Relaxed structures: amorphous SiO2/HfO2 with an oxide layer of 50% W and 50% Yb

Each slab has the added oxide between SiO2 below and HfO2 above. Learned potentials melted, quenched and relaxed it. DFT then relaxed only its middle, for up to 12 steps.

A slab (Hf24O114Si24W4Yb4), relaxed in r2SCAN:
170
Lattice="10.5 0 0 0 10.5 0 0 0 30" pbc="T T F"
O 3.696 0.195 5.305
O 1.957 2.213 5.343
O 0.95 10.071 5.392
O 6.264 9.827 5.506
O 7.103 7.134 5.679
O 8.821 9.131 5.688
Si 2.177 0.62 5.766
O 6.562 4.452 5.773
O 9.173 5.46 5.769
O 1.336 4.87 5.859
O 0.394 7.495 6.02
O 3.919 3.954 6.118
Si 7.304 8.705 6.133
Si 5.102 0.3 6.162
Si 2.313 3.588 6.209
Si 7.601 5.665 6.216
Si 10.387 9.056 6.176
O 5.554 1.892 6.282
Si 0.138 5.901 6.37
Si 5.445 3.518 6.576
O 2.238 0.575 7.374
O 4.855 10.169 7.646
O 6.982 8.707 7.747
O 10.259 9.547 7.719
O 2.057 3.175 7.757
O 7.612 5.646 7.838
O 0.058 5.784 7.984
O 5.776 3.847 8.166
Si 1.889 1.726 8.441
Si 5.565 8.991 8.512
O 4.657 7.613 8.551
O 0.335 1.472 8.838
O 2.185 6.987 8.85
Si 6.919 4.729 8.97
Si 10.296 10.442 9.047
Si 0.939 6.064 9.289
O 2.977 1.516 9.586
O 7.969 3.695 9.655
Si 3.597 7.05 9.676
O 8.834 0.118 9.764
O 5.725 9.481 10.044
O 1.505 4.767 10.12
O 3.936 5.504 10.127
O 6.514 5.74 10.159
O 0.814 9.819 10.164
O 10.437 6.864 10.301
Si 2.856 4.715 11.067
O 3.326 7.835 11.073
Si 3.173 1.652 11.169
Si 8.482 3.63 11.187
Si 8.623 0.564 11.322
O 3.353 3.228 11.46
O 9.726 4.603 11.496
Si 5.65 10.176 11.497
O 4.509 0.828 11.59
O 8.808 2.147 11.574
Si 9.814 6.229 11.64
Si 6.933 5.817 11.712
Si 0.888 10.27 11.741
O 7.128 0.252 11.803
O 1.815 1.118 11.882
O 8.279 6.722 11.885
O 7.291 4.259 12.184
O 9.826 10.427 12.192
O 2.627 5.514 12.455
O 5.763 6.47 12.55
O 5.373 9.136 12.704
O 1.555 9.201 12.69
O 0.271 6.595 12.873
Hf 2.392 7.463 12.854
Si 5.551 7.769 13.526
O 1.231 3.456 13.845
O 4.059 7.375 14.12
O 4.041 3.604 14.404
O 9.488 1.97 14.48
Yb 0.356 5.554 14.728
O 6.643 7.729 14.675
O 6.222 1.152 14.756
Yb 7.72 3.148 14.837
O 1.502 7.535 14.855
W 2.449 3.125 15.042
O 3.233 1.183 15.071
O 8.958 4.84 15.057
O 6.317 4.761 15.392
Yb 4.43 5.599 15.405
O 0.012 9.895 15.588
Si 0.39 8.344 15.714
W 4.872 0.911 15.856
O 2.287 4.794 15.857
Yb 7.629 6.349 15.899
O 9.685 7.272 15.855
Hf 10.109 1.29 16.081
O 1.357 2.371 16.555
O 8.46 2.33 16.773
O 5.01 9.886 16.83
O 5.012 2.377 16.864
O 5.235 6.795 17.002
O 1.18 8.319 17.206
O 7.728 6.58 18.213
Hf 5.097 8.18 18.292
O 10.326 1.365 18.421
O 2.802 6.46 18.361
O 9.651 9.342 18.355
O 3.338 3.843 18.525
O 6.747 3.932 18.498
O 10.3 3.899 18.5
O 3.246 1.334 18.604
O 6.987 8.97 18.596
O 6.761 1.4 18.703
Hf 1.565 2.689 18.72
Hf 8.461 2.74 18.723
O 3.243 8.924 18.671
W 1.684 7.821 18.843
Hf 5.061 2.707 18.902
O 10.327 6.962 18.93
W 8.604 8.041 19.051
Hf 6.784 5.36 19.923
Hf 3.276 0.032 20.045
Hf 10.222 0.155 20.008
Hf 10.317 5.197 20.043
Hf 3.34 5.262 19.986
O 5.124 6.755 19.984
O 1.36 9.349 20.041
Hf 6.758 0.037 20.094
O 5.058 9.519 20.115
O 1.571 4.18 20.247
O 8.527 4.275 20.247
O 5.081 4.229 20.347
O 1.451 1.427 20.455
O 4.984 1.469 20.544
O 8.616 1.467 20.452
O 1.681 6.741 20.523
O 8.413 6.817 20.547
O 8.54 9.351 20.517
O 3.283 0.343 22.136
O 6.788 0.343 22.136
O 10.286 0.343 22.137
O 3.29 5.594 22.136
O 6.792 5.593 22.133
O 10.288 5.592 22.135
O 3.291 2.87 22.336
O 6.793 2.872 22.333
O 10.291 2.871 22.334
O 3.29 8.122 22.331
O 6.789 8.121 22.328
O 10.291 8.121 22.331
Hf 1.54 1.759 22.622
Hf 5.043 1.761 22.621
Hf 8.541 1.758 22.622
Hf 1.54 7.01 22.618
Hf 5.04 7.009 22.616
Hf 8.54 7.009 22.615
Hf 3.292 4.345 23.723
Hf 6.793 4.348 23.721
Hf 10.291 4.345 23.722
Hf 3.289 9.596 23.721
Hf 6.789 9.593 23.72
Hf 10.288 9.595 23.721
O 1.537 0.391 24.095
O 5.037 0.392 24.093
O 8.538 0.392 24.097
O 5.044 3.201 24.147
O 8.541 3.202 24.147
O 1.541 5.64 24.091
O 5.043 5.641 24.09
O 8.54 5.644 24.093
O 1.539 8.45 24.143
O 5.04 8.449 24.144
O 8.537 8.45 24.14
O 1.54 3.199 24.15

A slab (Hf24O114Si24W4Yb4), relaxed in r2SCAN:
170
Lattice="10.5 0 0 0 10.5 0 0 0 30" pbc="T T F"
O 8.274 3.358 5.287
O 6.327 1.685 5.369
O 5.627 4.313 5.603
O 10.084 5.055 5.697
O 4.597 10.316 5.729
O 1.891 0.118 5.828
Si 6.782 3.162 5.859
O 0.167 2.249 6.002
Si 9.652 3.538 6.143
O 1.067 7.062 6.149
O 9.786 10.264 6.128
O 9.02 7.674 6.169
O 7.184 9.766 6.231
Si 5.993 0.391 6.297
O 3.303 5.57 6.444
O 3.271 8.268 6.369
Si 3.222 9.884 6.449
Si 0.534 0.724 6.531
Si 10.114 6.482 6.507
Si 8.67 9.215 6.659
Si 4.653 4.762 6.868
Si 2.508 6.942 6.861
O 6.888 3.154 7.487
O 4.352 3.371 7.705
O 9.363 3.619 7.727
O 5.704 0.952 7.821
O 5.41 5.811 7.834
O 3.261 10.345 8.001
O 9.987 6.098 8.099
O 0.81 0.624 8.161
Si 5.638 2.513 8.294
O 8.748 9.251 8.281
O 2.224 7.022 8.454
Si 9.175 4.836 8.765
O 6.569 7.898 8.779
O 7.698 5.417 9.029
Si 6.348 6.304 9.034
Si 2.168 0.381 9.051
Si 7.695 8.851 9.463
O 5.697 3.162 9.833
O 3.489 4.899 9.798
Si 2.595 6.23 9.805
O 2.616 1.669 9.918
O 9.693 4.269 10.198
O 1.857 9.713 10.174
O 6.907 10.1 10.15
O 1.207 5.748 10.409
O 5.597 5.898 10.365
Si 4.841 4.423 10.648
O 3.191 7.425 10.721
O 8.389 8.043 10.711
Si 0.402 4.619 11.206
Si 2.271 8.621 11.278
Si 2.621 2.39 11.388
O 3.987 3.239 11.568
O 1.297 3.306 11.561
Si 6.875 0.179 11.669
O 7.524 1.602 11.808
O 1.058 7.963 12.128
O 5.288 0.517 12.225
O 5.566 4.736 12.327
Si 7.984 8.06 12.307
O 3.211 9.267 12.448
O 10.43 5.424 12.534
O 2.781 1.289 12.593
O 6.757 7.076 12.609
O 7.481 9.556 12.661
Yb 6.084 2.716 12.776
Si 3.876 0.152 13.003
Si 0.186 6.944 13.084
Si 5.618 6.131 13.22
O 9.239 7.641 13.207
O 4.225 6.8 13.556
O 7.759 3.399 14.023
O 4.645 2.795 14.4
O 1.032 6.835 14.456
Yb 2.831 8.071 14.483
O 4.129 10.256 14.535
O 1.752 3.987 14.747
O 6.223 5.583 14.688
O 1.547 9.932 15.076
W 3.352 3.599 15.407
W 7.58 4.543 15.354
O 8.931 5.701 15.563
O 9.225 10.459 15.556
O 6.62 0.865 16.048
Yb 0.467 5.327 16.118
O 3.813 5.069 16.2
Yb 4.568 0.487 16.544
O 10.133 3.464 16.576
O 2.689 8.077 16.598
O 7.141 8.737 16.633
O 3.194 2.329 16.726
O 6.828 3.686 16.718
W 7.969 10.367 16.719
O 10.444 8.424 16.82
W 1.256 9.686 16.797
O 0.581 0.67 17.733
O 2.919 10.265 17.683
O 8.312 1.377 18.091
O 0.704 6.136 18.099
O 5.194 9.511 18.308
O 5.037 1.617 18.405
Hf 10.117 2.753 18.351
O 8.383 6.79 18.443
O 5.061 6.978 18.369
Hf 3.443 8.224 18.513
O 8.526 9.426 18.502
O 1.517 3.611 18.555
O 4.976 4.117 18.601
O 8.467 3.905 18.677
Hf 6.758 8.026 18.714
Hf 3.362 2.883 18.826
Hf 6.697 2.91 18.764
Hf 10.092 7.829 18.809
O 1.41 8.807 18.823
O 3.023 6.582 19.753
Hf 1.403 0.056 19.933
Hf 1.334 5.292 19.889
Hf 5.019 0.214 19.97
Hf 8.534 0.282 20.023
O 3.038 1.333 20.018
O 10.271 1.323 20.021
Hf 8.445 5.413 20.018
Hf 4.891 5.594 19.955
O 6.785 1.382 20.176
O 6.681 6.593 20.222
O 3.386 9.339 20.347
O 10.22 4.043 20.386
O 3.209 4.138 20.442
O 6.685 4.09 20.442
O 10.197 6.564 20.355
O 6.688 9.324 20.379
O 10.125 9.318 20.441
O 1.453 5.235 22.065
O 4.954 5.239 22.066
O 8.445 5.24 22.067
O 1.453 10.484 22.06
O 4.954 10.488 22.061
O 8.444 10.488 22.061
O 1.456 2.709 22.255
O 4.958 2.711 22.261
O 8.456 2.712 22.259
O 1.455 7.958 22.257
O 4.955 7.96 22.262
O 8.454 7.961 22.259
Hf 3.206 3.824 22.547
Hf 6.705 3.829 22.55
Hf 10.206 3.824 22.547
Hf 3.207 9.073 22.544
Hf 6.705 9.078 22.547
Hf 10.206 9.072 22.543
Hf 1.456 1.237 23.643
Hf 4.957 1.238 23.647
Hf 8.454 1.239 23.645
Hf 1.456 6.487 23.647
Hf 4.956 6.489 23.651
Hf 8.454 6.49 23.65
O 3.205 5.193 24.02
O 6.703 5.195 24.028
O 10.204 5.194 24.018
O 3.205 10.443 24.015
O 6.704 10.444 24.023
O 10.203 10.443 24.013
O 3.205 2.384 24.073
O 6.707 2.386 24.073
O 10.207 2.384 24.072
O 3.205 7.636 24.074
O 6.707 7.637 24.075
O 10.206 7.636 24.073

A slab (Hf24O114Si24W4Yb4), relaxed in r2SCAN:
170
Lattice="10.5 0 0 0 10.5 0 0 0 30" pbc="T T F"
O 10.432 10.447 5.083
O 2.629 0.649 5.183
O 0.204 5.222 5.181
O 7.85 9.579 5.206
O 2.8 4.302 5.3
O 0.784 2.546 5.361
O 5.471 4.987 5.412
O 8.093 5.905 5.372
O 9.876 7.841 5.534
O 6.049 7.687 5.565
O 5.212 10.276 5.58
Si 1.084 0.961 5.664
Si 1.238 4.073 5.762
Si 9.383 9.387 5.776
O 4.524 2.376 5.896
Si 6.55 6.152 5.879
Si 9.622 6.257 5.881
Si 4.257 4.004 5.995
Si 6.425 9.243 5.963
Si 4.026 0.804 6.052
O 1.032 0.646 7.252
O 1.184 4.244 7.374
O 9.28 9.691 7.381
O 6.723 6.075 7.473
O 9.85 6.064 7.5
O 3.598 0.367 7.585
O 4.113 4.438 7.553
O 6.734 9.429 7.566
Si 8.024 10.09 8.329
Si 2.177 0.593 8.374
O 7.815 1.216 8.42
Si 0.467 5.274 8.394
O 5.628 2.714 8.699
O 4.553 7.11 8.66
Si 6.008 6.394 8.835
Si 4.734 4.011 8.987
O 2.044 2.06 9.124
O 1.071 6.538 9.249
Si 6.817 1.929 9.485
O 10.344 4.292 9.515
O 5.812 5.033 9.628
O 1.815 10.072 9.563
O 8.236 9.37 9.749
O 4.407 9.43 9.791
O 6.498 7.491 10.011
O 3.627 3.851 10.132
Si 4.57 7.896 10.084
O 6.214 0.669 10.236
O 9.046 6.832 10.413
Si 2.8 2.511 10.505
O 7.633 2.807 10.608
Si 0.215 7 10.593
Si 8.004 8.05 10.644
Si 4.845 0.098 10.829
O 3.794 1.298 10.799
O 0.163 8.613 10.772
Yb 10.259 2.802 10.926
Si 0.982 9.967 10.98
O 10.492 0.695 11.317
O 3.993 7.186 11.331
O 1.768 2.825 11.684
O 0.897 6.378 11.876
O 7.741 8.434 12.172
O 2.032 9.717 12.224
O 5.079 9.931 12.224
Si 7.46 2.914 12.29
O 6.704 4.314 12.648
O 9.043 2.848 12.72
O 6.728 1.648 12.917
Yb 2.733 6.549 12.866
O 3.966 2.198 13.304
O 2.058 4.681 13.5
Si 7.511 8.137 13.767
Hf 5.213 0.634 13.856
Si 6.167 5.215 13.906
O 7.058 6.58 13.924
Si 2.097 9.588 13.856
W 2.527 3.06 14.01
O 4.598 5.679 14.034
Yb 9.705 1.15 14.065
O 1.966 7.971 14.306
O 1.033 2.159 14.383
O 6.398 9.165 14.389
O 3.458 10.185 14.429
O 8.908 8.39 14.547
O 0.639 10.017 14.489
O 6.234 4.295 15.269
Hf 0.161 8.128 15.432
O 5.707 1.324 15.613
O 8.411 1.408 15.57
O 3.281 3.519 15.568
O 10.381 6.158 15.958
Hf 4.424 5.092 16.241
Yb 5.545 8.809 16.306
Hf 7.044 2.525 16.379
O 8.725 3.903 16.446
O 4.451 7.074 16.711
O 7.8 6.608 16.802
O 4.218 10.187 17.075
W 9.174 5.473 17.17
O 0.368 8.661 17.241
O 2.566 5.651 17.428
O 1.974 3.184 17.643
O 5.374 4.357 17.737
O 7.025 9.011 17.733
O 6.921 1.625 18.19
O 9.8 0.718 18.385
O 1.854 0.912 18.498
W 3.491 0.208 18.617
O 9.631 6.787 18.611
Hf 8.068 10.477 18.643
O 10.449 4.559 18.652
O 7.823 5.021 18.692
Hf 3.491 7.019 18.676
O 4.241 1.939 18.788
W 1.827 4.421 18.794
O 2.659 8.818 18.762
Hf 7.672 7.359 18.859
O 5.484 6.956 19.12
Hf 0.476 8.342 19.238
O 3.593 5.025 19.594
O 8.902 8.845 19.564
Hf 5.65 5.005 19.697
Hf 0.375 1.396 19.84
O 1.623 6.694 19.821
Hf 5.788 1.643 20.003
O 4.533 10.321 20.051
O 9.303 2.615 20.269
O 1.63 3.141 20.253
O 7.16 0.216 20.399
O 6.654 3.392 20.423
Hf 8.8 4.422 20.395
O 0.898 10.009 20.429
O 7.509 6.342 20.616
O 10.445 4.932 21.781
O 5.317 5.201 21.837
O 5.465 8.39 21.879
O 0.253 1.36 22.027
O 0.169 8.134 22.007
O 2.667 8.358 22.042
O 5.479 1.393 22.099
O 2.745 4.896 22.101
O 2.685 1.24 22.188
Hf 1.845 3.104 22.329
Hf 1.638 6.559 22.348
Hf 6.671 10.053 22.335
O 7.94 4.597 22.391
Hf 1.556 10.055 22.412
Hf 6.881 6.423 22.518
O 7.916 8.449 22.562
O 7.99 0.965 22.987
Hf 6.792 2.902 23.477
Hf 4.155 8.331 23.456
Hf 9.519 4.782 23.575
Hf 4.274 5.032 23.61
Hf 9.577 8.124 23.613
Hf 4.207 1.145 23.709
Hf 9.752 1.445 23.708
O 3.431 3.109 23.779
O 0.515 3.108 23.855
O 0.325 6.534 23.917
O 3.011 6.649 23.946
O 5.503 6.861 23.893
O 5.45 9.868 23.905
O 8.384 6.475 24.036
O 2.9 9.992 24.018
O 10.423 10.019 24.061
O 8.602 3.054 24.417
O 5.963 4.388 24.397
O 5.732 1.835 24.717

A slab (Hf24O114Si24W4Yb4), relaxed in r2SCAN:
170
Lattice="10.5 0 0 0 10.5 0 0 0 30" pbc="T T F"
O 8.019 7.15 5.266
O 6.321 9.27 5.371
O 5.318 6.712 5.517
O 8.17 0.663 5.721
O 4.869 4.063 5.658
Si 6.573 7.713 5.844
O 5.598 1.404 5.893
O 0.346 6.641 5.913
O 3.066 2.214 6.071
Si 6.651 0.181 6.158
O 2.818 5.676 6.164
O 0.367 1.914 6.309
Si 4.449 5.534 6.258
Si 9.285 6.987 6.304
Si 4.62 2.615 6.391
O 8.524 3.012 6.49
Si 9.27 1.555 6.586
O 1.88 10.378 6.636
Si 1.857 1.486 6.868
Si 1.638 6.504 6.915
O 9.398 8.479 6.957
O 8.886 5.684 7.187
O 2.342 7.92 7.235
O 6.735 7.722 7.463
Si 8.494 4.187 7.603
O 6.513 10.289 7.756
O 9.37 0.597 7.909
O 4.791 5.529 7.853
Si 1.972 9.331 7.869
O 4.869 2.918 7.992
Si 9.541 9.507 8.213
O 7.057 4.287 8.303
O 1.124 5.967 8.381
O 2.27 1.735 8.456
O 9.59 3.572 8.631
Si 5.484 4.293 8.648
Si 6.81 8.898 8.573
O 0.569 9.319 8.706
O 3.149 9.835 8.861
O 8.345 9.03 9.203
Si 2.755 0.734 9.637
O 5.843 8.758 9.815
Si 1.173 6.095 10.006
Si 9.831 3.836 10.23
O 5.219 4.207 10.226
O 2.778 6.382 10.309
O 4.003 1.255 10.507
O 0.76 4.571 10.496
O 8.614 4.794 10.64
O 0.205 7.158 10.724
O 1.569 0.564 10.77
O 6.82 6.576 10.873
O 9.711 2.531 11.194
Si 6.233 8.049 11.216
Si 7.749 5.549 11.746
Si 3.584 6.662 11.672
Si 5.21 4.193 11.839
O 4.725 7.792 11.805
O 7.415 8.837 12.016
Si 4.325 1.286 12.09
O 4.14 5.297 12.325
Yb 9.605 8.048 12.286
Si 1.444 0.419 12.373
O 6.686 4.496 12.425
O 4.678 2.812 12.486
O 5.363 0.233 12.571
O 2.379 7.141 12.649
Si 9.521 2.203 12.788
O 8.63 6.324 12.814
O 0.959 9.461 12.816
O 2.895 1.038 12.983
O 8.355 1.179 13.105
O 0.535 1.544 13.177
O 9.526 3.536 13.716
Yb 6.989 10.184 13.667
W 1.91 7.817 14.265
O 6.421 7.974 14.298
O 3.457 9.094 14.28
O 0.111 7.458 14.36
O 8.838 9.259 14.484
Yb 2.303 2.409 14.812
O 2.552 6.636 15.315
Hf 9.617 4.332 15.491
O 8.225 5.829 15.554
W 6.749 6.862 15.605
O 1.401 9.26 15.61
O 5.53 10.29 15.604
O 3.814 3.369 15.651
O 1.168 4.067 15.664
O 5.348 5.774 15.776
W 10.047 9.171 15.819
W 3.839 9.867 15.885
O 2.921 0.929 16.328
O 9.91 0.236 16.595
O 9.229 2.898 16.578
O 3.595 8.569 17.047
Hf 4.633 4.351 17.061
O 6.795 7.855 17.095
O 9.557 8.007 17.085
Si 1.44 4.479 17.273
O 6.193 3.245 17.424
O 0.084 5.335 17.547
O 2.736 5.37 17.651
O 1.464 3.001 18.017
Yb 9.992 1.775 18.2
O 8.074 0.649 18.555
O 4.839 0.742 18.6
O 5.055 5.87 18.591
O 1.345 0.406 18.688
Hf 2.994 1.625 18.721
O 8.138 6.071 18.715
Hf 10.05 6.879 18.838
Hf 6.702 2.094 18.923
Hf 3.209 7.263 18.945
O 1.312 7.827 18.863
O 3.983 3.389 18.988
O 4.866 8.363 19.019
Hf 6.526 7.277 19.069
O 8.643 3.065 19.32
O 9.7 8.697 19.863
Hf 1.092 9.638 20.169
Hf 4.823 9.967 20.225
O 6.416 3.551 20.317
Hf 4.769 4.721 20.282
Hf 8.198 4.715 20.258
O 6.823 8.806 20.279
O 2.983 8.918 20.327
Hf 8.325 10.137 20.256
O 3.171 0.982 20.6
O 9.898 5.891 20.58
O 3.268 6.099 20.583
O 10.07 0.666 20.651
O 6.511 0.823 20.682
O 6.48 6.026 20.716
O 1.282 4.856 22.323
O 4.777 4.858 22.325
O 8.286 4.86 22.325
O 1.277 10.107 22.317
O 4.787 10.108 22.318
O 8.281 10.11 22.318
O 1.286 2.135 22.506
O 4.78 2.136 22.511
O 8.283 2.135 22.511
O 1.283 7.382 22.515
O 4.782 7.384 22.513
O 8.28 7.384 22.513
Hf 3.032 1.018 22.796
Hf 6.531 1.019 22.799
Hf 10.033 1.016 22.798
Hf 3.031 6.265 22.808
Hf 6.53 6.268 22.805
Hf 10.031 6.266 22.808
Hf 1.284 3.6 23.904
Hf 4.781 3.601 23.906
Hf 8.285 3.601 23.904
Hf 1.282 8.851 23.902
Hf 4.783 8.852 23.902
Hf 8.281 8.855 23.902
O 3.031 2.448 24.331
O 6.531 2.454 24.327
O 10.035 2.451 24.324
O 3.027 4.891 24.281
O 6.532 4.894 24.276
O 10.036 4.894 24.282
O 3.034 7.702 24.334
O 6.53 7.705 24.331
O 10.03 7.704 24.33
O 3.029 10.142 24.264
O 6.534 10.147 24.274
O 10.031 10.145 24.273

A slab (Hf24O114Si24W4Yb4), relaxed in r2SCAN:
170
Lattice="10.5 0 0 0 10.5 0 0 0 30" pbc="T T F"
O 5.676 0.878 5.173
O 5.989 3.707 5.305
O 4.788 8.552 5.389
O 7.83 5.786 5.58
O 5.156 6.067 5.935
O -0.001 6.681 6.028
Si 5.198 10.013 5.992
Si 5.959 2.256 6.055
Si 6.423 5.077 6.081
O 2.629 6.923 6.067
Si 4.192 7.309 6.295
O 2.158 2.069 6.449
O 1.403 4.589 6.444
Si 8.938 6.659 6.435
O 8.448 8.192 6.428
O 8.978 0.225 6.663
O 7.445 2.252 6.678
O 3.774 10.405 6.661
Si 1.363 6.176 6.768
O 10.113 2.678 6.971
O 6.44 9.789 7.013
Si 1.163 3.161 7.131
Si 3.377 1.341 7.245
O 4.737 2.256 7.155
Si 8.029 9.513 7.221
Si 8.837 1.728 7.276
O 6.666 4.734 7.675
O 8.926 6.031 7.946
O 4.245 7.67 7.892
O 1.363 6.406 8.395
O 6.693 7.176 8.516
Si 7.486 5.762 8.629
O 2.813 1.052 8.742
O 1.645 3.34 8.687
O 8.263 9.516 8.831
O 8.643 1.626 8.883
Si 5.213 7.354 9.133
Si 2.185 2.158 9.711
Si 1.227 5.484 9.674
Si 8.105 0.357 9.798
O 4.796 5.99 9.943
O 10.353 4.841 9.979
O 7.931 5.269 10.15
O 5.116 8.601 10.133
O 6.628 0.731 10.446
O 3.393 2.848 10.473
O 0.934 1.736 10.635
O 2.371 5.736 10.718
O 9.082 0.102 11.051
Si 9.204 5.14 11.292
Si 3.925 5.896 11.33
O 10.115 6.564 11.7
Si 5.404 8.4 11.739
Si 6.034 0.829 12.004
O 10.007 3.669 12.023
O 6.833 7.765 11.98
Si 0.559 2.403 12.089
Si 3.657 3.002 12.072
O 4.212 7.271 12.149
O 4.151 4.551 12.205
O 4.911 1.99 12.348
O 5.292 9.92 12.347
O 2.092 2.719 12.648
Si 8.897 0.297 12.658
O 8.343 5.232 12.736
O 7.446 1.135 12.845
O 1.28 8.346 12.793
Si 0.61 6.881 12.933
O 10.056 1.473 13.022
O 1.647 5.674 13.28
O 8.999 9.447 13.461
Yb 8.088 7.44 13.587
Yb 8.766 3.579 14.004
O 10.302 7.221 14.356
O 6.628 3.969 14.457
O 6.477 8.387 14.626
O 1.121 0.125 14.694
O 2.968 3.86 14.741
Si 1.621 4.795 14.694
O 3.057 8.636 14.705
W 1.311 8.932 14.666
O 0.056 4.331 14.875
O 3.634 1.139 15.276
O 6.718 0.524 15.596
O 8.062 5.985 15.595
O 1.825 5.867 15.913
W 6.72 4.755 16.044
O 5.331 5.941 16.021
Yb 3.614 7.123 16.124
W 6.644 9.387 16.114
W 3.377 2.58 16.151
Yb 10.189 6.255 16.373
O 1.058 8.358 16.446
O 8.152 3.518 16.494
O 1.606 2.842 16.628
O 5.04 3.381 16.569
O 8.313 8.767 16.626
O 4.942 8.794 16.721
O 3.48 1.974 18.061
O 6.631 4.759 18.19
O 10.246 4.754 18.175
O 3.216 7.291 18.198
O 10.041 7.306 18.254
O 6.636 9.938 18.316
O 10.108 2.201 18.388
O 6.675 2.215 18.457
O 3.153 4.493 18.459
O 6.65 7.469 18.465
O 3.083 9.777 18.473
O 10.172 9.836 18.491
Hf 8.408 3.263 18.573
Hf 1.308 3.352 18.562
Hf 1.357 8.654 18.611
Hf 4.986 3.313 18.723
Hf 8.415 8.597 18.717
Hf 4.892 8.588 18.773
Hf 3.128 5.951 19.849
Hf 3.183 0.712 19.866
Hf 6.678 0.774 19.89
Hf 10.172 0.773 19.881
O 1.516 1.877 19.936
Hf 6.662 6.023 19.868
Hf 10.142 5.971 19.872
O 1.4 7.134 19.968
O 8.421 1.845 20.137
O 4.84 7.078 20.144
O 4.87 1.867 20.163
O 8.419 4.579 20.201
O 8.437 7.106 20.165
O 1.327 4.615 20.303
O 4.998 4.601 20.309
O 1.401 9.868 20.348
O 4.934 9.863 20.336
O 8.354 9.855 20.326
O 3.156 0.493 21.976
O 6.656 0.497 21.976
O 10.149 0.498 21.977
O 3.157 5.743 21.975
O 6.655 5.746 21.975
O 10.148 5.747 21.976
O 3.161 3.217 22.167
O 6.661 3.22 22.172
O 10.161 3.222 22.173
O 3.162 8.468 22.168
O 6.662 8.471 22.173
O 10.16 8.472 22.173
Hf 1.411 4.334 22.459
Hf 4.911 4.335 22.459
Hf 8.409 4.337 22.462
Hf 1.411 9.584 22.46
Hf 4.912 9.585 22.461
Hf 8.41 9.588 22.464
Hf 3.161 1.748 23.559
Hf 6.661 1.749 23.562
Hf 10.16 1.751 23.562
Hf 3.161 6.997 23.558
Hf 6.661 6.998 23.561
Hf 10.16 7.001 23.561
O 1.408 0.455 23.929
O 4.911 0.455 23.932
O 8.406 0.458 23.936
O 1.408 5.705 23.927
O 4.91 5.704 23.931
O 8.406 5.707 23.934
O 1.413 2.896 23.986
O 4.909 2.897 23.986
O 8.412 2.9 23.988
O 1.413 8.146 23.985
O 4.91 8.146 23.987
O 8.412 8.149 23.988
